Relaxed point defects in NaSr7Ti8N16 (P4mm)

Each is one defect in a periodic cell, named by the atoms that it adds and removes. Nearby atoms may have rearranged, and its site needn't be the most stable one. Unless it was free, the lattice is the bulk crystal's, which may come from another functional.

One interstitial H atom (HN16NaSr7Ti8), relaxed in r2SCAN with the lattice free:
33
Lattice="0.0082 -0.0016 7.7313 7.7172 -0.0067 0.0082 -0.0067 7.7729 -0.0016" pbc="T T T"
Sr 1.911 1.894 1.21
Sr 5.801 1.92 1.248
Sr 5.844 5.852 1.204
N 0.015 3.872 1.348
Sr 1.941 5.826 1.283
N 3.867 3.886 1.369
N 0.01 7.768 1.404
N 3.87 7.751 1.355
Ti 0.008 -0.001 3.219
Ti 0.006 3.869 3.175
Ti 3.875 3.87 3.187
Ti 3.874 7.765 3.182
N 3.867 1.93 3.833
N 0.034 5.809 3.83
N 0.01 1.948 3.852
N 1.939 3.891 3.875
N 5.801 3.879 3.875
N 3.847 5.818 3.875
N 1.949 7.743 3.862
N 5.781 7.76 3.879
Ti 1.931 1.92 4.54
Ti 5.794 1.932 4.54
Ti 1.932 5.824 4.467
Ti 5.815 5.828 4.55
N 1.966 1.961 6.349
N 5.741 1.985 6.362
N 1.987 5.759 6.41
N 5.782 5.789 6.357
Sr 3.905 0.02 6.474
Sr 7.69 3.807 6.474
Sr 3.876 3.867 6.49
Na 7.515 0.28 6.578
H 1.14 6.296 6.637
